Relaxed surfaces of Li3SiInSe5 (Pna21)

Miller indices refer to the conventional cell with roughly a = 7.1 Å, b = 20.6 Å, c = 6.5 Å. A slab's termination, or an adsorbate's site, needn't be the most stable one. Unless it was free, the lattice is the bulk crystal's, which may come from another functional.

A (110) slab (8 In, 24 Li, 40 Se and 8 Si atoms), relaxed in r2SCAN+rVV10 with the first 32 atoms held:
80
Lattice="6.582 0 0 0 21.6338 0 0 0 28.1384" pbc="T T F"
Li 3.332 8.04 11.567
Se 5.853 7.98 11.605
Se 5.935 18.847 11.597
In 3.309 18.937 11.576
Se 2.513 12.635 12.238
Li 0.023 13.007 12.34
Se 2.277 2.043 12.517
Si 6.526 1.992 12.537
Li 3.308 4.383 12.838
Li 3.308 14.951 12.925
Se 5.811 15.352 12.883
Se 5.811 4.042 13.054
Se 2.644 8.839 13.923
In 0.018 8.923 13.884
Se 2.562 19.612 13.948
Li 0.041 19.682 13.94
Se 5.935 0.504 14.215
Li 3.332 11.294 14.198
Se 5.853 11.364 14.19
In 3.309 0.42 14.255
Se 2.52 5.301 15.084
Li 0.017 16.026 15.214
Li 0.017 4.96 15.3
Se 2.52 15.625 15.256
Se 5.568 7.3 15.621
Si 3.235 7.351 15.602
Li 3.314 17.97 15.798
Se 5.804 18.342 15.901
Se 2.562 1.363 16.534
Se 2.644 12.13 16.542
Li 0.041 1.303 16.571
In 0.018 12.04 16.563
Se 2.801 6.194 6.825
Se 6.159 8.834 7.551
Li 3.683 8.443 7.858
In 0.643 6.628 8.205
Se 2.731 2.726 8.299
Se 2.644 13.262 8.457
Si 3.333 4.814 8.593
Li 0.317 2.533 8.851
Se 5.632 4.718 8.903
Li 0.277 13.903 8.916
Se 5.893 16.149 9.118
Li 3.475 15.53 9.317
Se 2.743 20.397 9.608
In 0.075 9.788 9.91
Se 2.703 9.808 9.858
Li 0.362 20.533 10.055
Si 3.249 12.063 10.209
Se 5.6 12.092 10.2
Li 3.256 1.072 10.277
Se 2.348 5.953 10.374
Se 5.802 1.162 10.605
Li 6.512 5.506 11.205
Si 6.531 16.647 11.193
Se 2.28 16.558 11.297
Se 5.571 14.419 16.841
Li 3.221 3.837 16.933
Si 3.24 14.33 16.945
Se 2.511 8.181 17.533
Se 5.639 3.391 17.765
Li 6.547 8.271 17.861
Se 2.309 18.884 17.938
Si 6.54 18.914 17.93
Li 3.653 10.444 18.083
In 3.366 21.189 18.229
Se 5.994 21.169 18.281
Se 6.034 10.58 18.53
Li 0.184 15.447 18.822
Se 2.602 14.828 19.02
Se 2.341 4.625 19.235
Li 3.568 17.074 19.222
Li 3.608 6.811 19.287
Si 0.042 4.529 19.545
Se 5.935 17.714 19.681
Se 6.022 6.617 19.84
In 3.934 2.715 19.933
Li 0.392 0.9 20.28
Se 2.868 0.51 20.587
Se 6.092 3.15 21.314

A (100) slab (8 In, 24 Li, 40 Se and 8 Si atoms), relaxed in r2SCAN+rVV10 with the first 40 atoms held:
80
Lattice="6.582 0 0 0 20.4326 0 0 0 29.7809" pbc="T T F"
Li 3.308 0.132 11.856
Se 5.853 3.935 11.873
Li 3.332 4.004 11.857
Si 3.235 8.19 11.887
Se 5.568 8.244 11.889
In 3.309 16.356 11.891
Se 5.935 16.448 11.882
Se 5.811 20.171 11.948
Li 3.314 11.992 12.007
Se 5.804 12.31 12.227
Se 2.513 8.123 14
Li 0.023 8.441 14.219
Se 2.52 0.261 14.279
Se 2.644 3.984 14.345
In 0.018 4.076 14.335
Se 2.277 12.189 14.338
Si 6.526 12.243 14.34
Li 0.041 16.429 14.369
Se 2.562 16.498 14.354
Li 0.017 20.301 14.371
Si 3.235 2.027 15.441
Se 5.568 1.973 15.443
Li 3.332 6.213 15.412
Se 5.853 6.281 15.427
Li 3.308 10.084 15.41
Se 5.935 14.201 15.436
In 3.309 14.293 15.446
Se 5.811 10.478 15.502
Li 3.314 18.657 15.562
Se 5.804 18.339 15.781
Se 2.513 2.094 17.554
Li 0.023 1.775 17.774
Se 2.52 9.955 17.833
In 0.018 6.14 17.89
Se 2.644 6.232 17.899
Li 0.017 10.348 17.925
Li 0.041 14.22 17.924
Se 2.562 14.151 17.908
Si 6.526 18.406 17.894
Se 2.277 18.46 17.892
Se 2.795 3.842 6.72
Se 2.711 0.096 6.999
Li 0.319 20.094 7.586
Si 3.337 1.978 7.953
Se 5.625 1.759 8.219
In 0.643 3.79 8.19
Se 6.152 6.084 8.304
Li 3.675 5.604 8.465
Se 5.913 18.124 8.649
Li 3.497 18.721 8.622
Se 2.332 2.469 9.995
Se 2.633 9.903 10.626
Li 6.501 1.707 10.682
Se 2.78 14.239 10.658
In 0.058 6.177 10.847
Se 2.687 6.194 10.817
Si 6.535 18.368 10.771
Se 2.283 18.537 10.832
Li 0.383 14.271 11.039
Li 0.26 10.312 11.181
Li 3.551 0.096 18.6
Li 3.674 4.055 18.742
Se 5.574 8.321 18.949
In 3.349 16.393 18.934
Si 3.244 8.152 19.01
Se 5.978 16.41 18.963
Se 6.071 4.023 19.123
Li 3.21 11.923 19.099
Se 5.924 20.12 19.155
Se 5.623 12.686 19.786
Se 2.622 7.907 21.132
Li 0.206 8.505 21.159
Li 0.384 15.82 21.316
Se 2.861 16.3 21.477
Se 2.334 11.975 21.562
In 3.934 14.007 21.591
Si 0.046 12.194 21.828
Li 3.61 9.878 22.195
Se 6.002 10.312 22.781
Se 6.086 14.058 23.061

A (010) slab (4 In, 12 Li, 20 Se and 4 Si atoms), relaxed in r2SCAN+rVV10 with the first 19 atoms held:
40
Lattice="6.582 0 0 0 7.1086 0 0 0 32.9312" pbc="T T F"
Se 2.562 1.241 13.198
Se 5.935 5.877 13.248
Li 0.041 1.256 13.267
In 3.309 5.887 13.34
In 3.309 2.332 15.403
Se 5.935 2.323 15.496
Li 0.041 4.81 15.476
Se 2.562 4.795 15.545
Se 5.804 6.222 17.386
Se 2.277 1.225 17.507
Si 6.526 1.226 17.453
Li 3.314 6.003 17.705
Se 5.811 2.389 19.219
Li 0.017 4.812 19.348
Li 3.308 2.297 19.612
Se 2.52 4.72 19.741
Li 0.023 1.106 21.255
Si 3.235 5.882 21.507
Se 5.568 5.884 21.452
Se 5.55 2.146 7.064
Se 2.615 4.512 7.059
Si 3.547 2.665 7.717
Li 0.143 4.31 7.671
Se 2.471 1.256 9.029
Li 3.341 5.948 9.07
Li 6.484 1.301 9.275
Se 5.859 5.914 9.481
Li 3.313 2.475 11.112
Se 2.29 4.814 11.215
Se 5.817 2.671 11.349
Si 6.534 4.788 11.285
Se 2.517 0.893 21.604
Se 5.803 2.285 23.388
In 0.027 4.723 23.538
Se 2.668 4.803 23.481
Li 3.295 2.261 23.637
In 0.528 0.938 25.126
Li 3.555 6.4 25.371
Se 5.995 5.839 25.774
Se 2.729 1.565 25.971

A (010) slab (4 In, 12 Li, 20 Se and 4 Si atoms), relaxed in r2SCAN+rVV10:
40
Lattice="6.582 0 0 0 7.1086 0 0 0 34.5085" pbc="T T F"
Se 5.619 5.688 7.198
Li 6.44 0.821 7.573
Se 2.269 5.008 8.779
Si 6.534 4.782 8.968
Se 5.907 2.602 9.183
Li 3.437 2.788 9.175
Se 2.567 1.258 10.996
Se 5.936 5.841 10.972
In 3.315 5.876 10.989
Li 0.054 1.215 11.149
In 3.313 2.361 13.202
Li 0.053 4.842 13.222
Se 2.571 4.829 13.234
Se 5.937 2.357 13.316
Se 5.819 6.23 15.155
Se 2.285 1.244 15.297
Si 6.532 1.235 15.256
Li 3.32 6.015 15.42
Se 5.827 2.375 17.04
Li 0.026 4.802 17.106
Li 3.317 2.307 17.402
Se 2.536 4.734 17.469
Li 0.029 1.093 19.088
Se 5.576 5.864 19.212
Si 3.241 5.873 19.252
Se 2.528 0.879 19.354
Se 2.646 4.752 21.193
Li 3.344 2.266 21.286
Se 5.862 2.28 21.274
In 0.022 4.748 21.307
Li 3.345 5.893 23.359
In 0.024 1.233 23.52
Se 2.645 1.267 23.536
Se 5.858 5.851 23.513
Li 0.146 4.32 25.333
Se 2.616 4.506 25.325
Si 3.243 2.326 25.54
Se 5.56 2.101 25.729
Li 3.149 6.288 26.935
Se 2.328 1.421 27.311

A (130) slab (12 In, 36 Li, 60 Se and 12 Si atoms), relaxed in r2SCAN+rVV10 with the first 48 atoms held:
120
Lattice="6.582 0 0 0 29.5343 0 0 0 28.7995" pbc="T T F"
Li 0.023 2.768 11.529
Se 2.513 2.39 11.607
Si 6.526 17.448 11.794
Se 2.277 17.485 11.754
Si 3.235 23.614 12.088
Se 5.568 23.578 12.128
Se 5.804 9.139 12.275
Li 3.314 8.76 12.353
Se 2.52 21.553 12.558
Li 0.017 6.764 12.715
Se 2.52 6.425 12.936
Li 0.017 21.348 12.906
In 3.309 12.835 13.07
Se 5.935 12.764 13.13
Li 3.332 27.527 13.099
Se 5.853 27.491 13.159
Se 2.513 25.186 13.501
Se 2.277 10.58 13.823
Si 6.526 10.618 13.785
Se 5.853 2.146 13.924
Li 0.023 25.125 13.883
Li 3.332 2.088 13.963
In 3.309 16.829 14.039
Se 5.935 16.886 13.966
Li 0.041 14.574 14.837
Se 2.644 29.31 14.834
In 0.018 29.367 14.761
Se 2.562 14.515 14.876
Li 3.314 21.071 14.916
Si 3.235 6.043 15.015
Se 5.568 6.082 14.977
Se 5.804 21.009 15.298
Se 2.562 18.705 15.64
In 0.018 3.826 15.73
Se 2.644 3.897 15.67
Li 0.041 18.669 15.701
Se 5.811 10.236 15.864
Li 3.308 24.848 15.893
Li 3.308 9.898 16.084
Se 5.811 24.642 16.241
Li 0.023 7.901 16.447
Se 2.513 7.522 16.525
Se 2.277 22.617 16.671
Si 6.526 22.581 16.712
Si 3.235 28.747 17.006
Se 5.568 28.711 17.046
Se 5.804 14.272 17.193
Li 3.314 13.893 17.271
Se 5.549 18.561 6.944
Se 6.013 4.021 7.16
Li 3.607 3.424 7.59
Se 2.64 16.273 7.667
Si 3.567 18.25 7.75
Se 6.123 7.719 7.841
Se 5.971 22.455 7.896
Se 2.642 1.174 7.961
Li 0.238 1.815 8.121
Li 0.225 16.816 8.22
Li 3.581 22.224 8.363
Si 0.068 5.599 8.563
Se 2.436 19.943 8.578
Se 6.184 11.727 8.732
Se 2.356 5.311 8.773
Li 6.403 20.165 8.768
Se 5.979 26.505 8.879
In 3.994 7.268 9.199
Li 3.514 26.416 9.324
In 3.968 11.465 9.668
In 6.497 24.052 9.713
Li 0.133 9.52 9.786
Se 2.61 24.127 9.92
Se 2.64 9.277 9.978
Si 3.254 0.888 10.076
Li 3.366 15.856 10.053
Se 5.586 0.93 10.157
Se 5.875 15.817 10.39
Li 0.068 13.382 10.621
Se 5.653 5.509 10.661
Se 2.619 13.398 10.66
In 6.577 28.08 10.761
Se 2.641 28.322 10.797
Li 3.293 19.754 10.995
Li 3.209 4.68 11.162
Se 5.816 19.482 11.265
Se 2.525 26.713 17.534
Li 6.5 11.981 17.637
Li 0.002 26.441 17.805
Se 5.932 17.873 18.002
In 3.286 18.115 18.039
Se 5.91 3.264 18.14
Se 2.362 11.152 18.138
Li 3.359 3.28 18.179
Se 2.584 0.844 18.41
Se 2.295 15.731 18.642
Li 0.075 0.806 18.747
Si 6.545 15.773 18.723
Se 5.931 7.384 18.822
Se 5.901 22.069 18.88
Li 3.424 7.141 19.014
In 0.677 5.197 19.131
In 3.206 22.144 19.087
Li 0.223 19.779 19.476
In 0.703 9.394 19.601
Se 2.687 19.691 19.92
Se 5.647 11.351 20.026
Li 3.112 26.03 20.031
Se 2.893 4.935 20.068
Si 3.359 11.062 20.237
Se 5.727 26.252 20.221
Li 0.29 23.971 20.437
Li 3.516 29.38 20.58
Li 3.529 14.847 20.678
Se 5.933 15.488 20.838
Se 2.68 23.741 20.903
Se 2.832 8.942 20.959
Se 5.931 0.388 21.133
Si 0.276 27.946 21.05
Li 0.316 13.237 21.209
Se 2.722 12.64 21.639
Se 2.258 27.635 21.856

A (010) slab (8 In, 24 Li, 40 Se and 8 Si atoms), relaxed in r2SCAN+rVV10 with the first 45 atoms held:
80
Lattice="6.582 0 0 0 7.1086 0 0 0 53.3638" pbc="T T F"
Se 5.935 2.323 15.496
Li 0.041 4.81 15.476
Se 2.562 4.795 15.545
Se 5.804 6.222 17.386
Se 2.277 1.225 17.507
Si 6.526 1.226 17.453
Li 3.314 6.003 17.705
Se 5.811 2.389 19.219
Li 0.017 4.812 19.348
Li 3.308 2.297 19.612
Se 2.52 4.72 19.741
Li 0.023 1.106 21.255
Si 3.235 5.882 21.507
Se 5.568 5.884 21.452
Se 2.513 0.887 21.573
Se 5.853 2.314 23.415
Li 3.332 2.298 23.483
Se 2.644 4.786 23.464
In 0.018 4.776 23.556
In 0.018 1.222 25.62
Se 2.644 1.232 25.712
Li 3.332 5.852 25.693
Se 5.853 5.868 25.761
Se 2.513 4.441 27.603
Si 3.235 2.328 27.669
Se 5.568 2.33 27.723
Li 0.023 4.66 27.921
Se 2.52 1.165 29.435
Li 3.308 5.851 29.564
Li 0.017 1.258 29.828
Se 5.811 5.943 29.957
Li 3.314 2.448 31.471
Se 2.277 4.779 31.669
Si 6.526 4.781 31.723
Se 5.804 2.668 31.79
Se 2.562 1.241 33.631
Li 0.041 1.256 33.7
Se 5.935 5.877 33.68
In 3.309 5.887 33.772
In 3.309 2.332 35.836
Se 5.935 2.323 35.928
Li 0.041 4.81 35.909
Se 2.562 4.795 35.978
Se 5.804 6.222 37.819
Si 6.526 1.226 37.886
Se 5.544 2.123 7.061
Se 2.612 4.491 7.054
Si 3.544 2.646 7.718
Li 0.139 4.288 7.657
Se 2.469 1.241 9.034
Li 3.337 5.932 9.063
Li 6.481 1.286 9.273
Se 5.858 5.898 9.463
Li 3.298 2.454 11.129
Se 2.286 4.8 11.208
Se 5.807 2.662 11.342
Si 6.529 4.777 11.272
Se 2.549 1.228 13.226
Se 5.932 5.875 13.228
Li 0.031 1.256 13.259
In 3.308 5.874 13.332
In 3.312 2.335 15.413
Se 2.277 1.233 37.949
Li 3.311 6.005 38.144
Se 5.802 2.393 39.644
Li 0.022 4.812 39.778
Li 3.297 2.3 40.079
Se 2.523 4.732 40.195
Li 0.046 1.102 41.642
Se 5.591 5.88 41.885
Si 3.257 5.881 41.963
Se 2.532 0.891 42.07
Se 5.835 2.282 43.797
Se 2.697 4.798 43.934
In 0.052 4.719 43.971
Li 3.334 2.261 44.086
In 0.56 0.938 45.539
Li 3.583 6.401 45.818
Se 6.025 5.844 46.203
Se 2.751 1.566 46.413
